Relaxed structures: Pbam Y4C5(110) on I4/mmm CaO2(001)

2 cells of Y4C5(110) on 9 of CaO2(001), with [001] along [120]; the film is strained by +1.5% and −4.8% in the plane and +1.8% along its normal. The learned potential PET-MAD placed the film on the substrate, for up to three pairs of terminations. DFT then relaxed up to 6 Å on each side of the interface, with the rest of the substrate held and the rest of the film rigid, and the same atoms of each slab alone.

The strained slab of Pbam Y4C5(110) alone (40 C and 32 Y atoms), relaxed in r2SCAN+rVV10:
72
Lattice="3.2731 6.5462 0 -13.0925 3.2731 0 0 0 24" pbc="T T F"
C -11.616 3.548 6.705
C -9.979 6.821 6.705
C -10.511 2.948 6.794
C -8.875 6.221 6.794
Y -0.556 1.405 7.448
Y -5.216 2.024 7.418
Y 1.08 4.678 7.448
Y -3.58 5.297 7.418
C -2.553 2.577 7.845
C -0.917 5.85 7.845
Y -6.997 5.074 7.918
Y -5.36 8.347 7.918
C -3.519 3.18 8.525
Y -10.427 4.971 8.482
C -1.882 6.453 8.525
Y -8.791 8.244 8.482
C -6.717 2.852 8.988
C 0.662 2.854 8.999
C -5.08 6.125 8.988
C 2.299 6.127 8.999
C -10.003 2.577 9.633
Y -1.416 4.004 9.64
C -8.367 5.85 9.633
Y 0.221 7.277 9.64
Y -4.918 3.983 10.272
Y -3.281 7.256 10.272
C -10.861 3.051 10.538
C -9.225 6.324 10.537
Y 0.124 1.089 10.75
Y 1.761 4.362 10.75
Y -8.244 3.695 10.87
Y -6.608 6.968 10.87
C -1.899 2.186 11.273
C -0.263 5.459 11.273
C -3.017 2.773 11.668
C -1.381 6.046 11.668
C -6.237 4.702 12.294
C -4.6 7.975 12.294
C -7.352 5.29 12.717
C -5.716 8.563 12.717
Y -1.044 3.794 13.119
Y 0.592 7.068 13.119
Y -11.013 3.115 13.247
Y -9.376 6.388 13.247
C -0.063 1.147 13.473
C 1.574 4.421 13.473
Y -4.354 3.521 13.711
Y -2.718 6.794 13.711
C -0.899 1.639 14.381
Y -7.834 3.468 14.35
C 0.738 4.912 14.381
Y -6.197 6.741 14.35
C -4.173 1.347 14.979
C -9.897 4.61 14.994
C -2.537 4.62 14.979
C -8.261 7.884 14.994
C -5.728 4.31 15.438
C -4.092 7.583 15.438
Y 1.154 2.516 15.522
Y 2.79 5.789 15.522
Y -2.306 2.414 16.093
Y -0.669 5.687 16.093
C -6.676 4.903 16.171
C -5.039 8.176 16.171
Y -5.706 2.214 16.608
Y -10.336 2.791 16.55
Y -4.069 5.487 16.608
Y -8.699 6.064 16.55
C -0.416 1.264 17.165
C 1.221 4.537 17.165
C -12.395 3.95 17.255
C -10.758 7.223 17.255
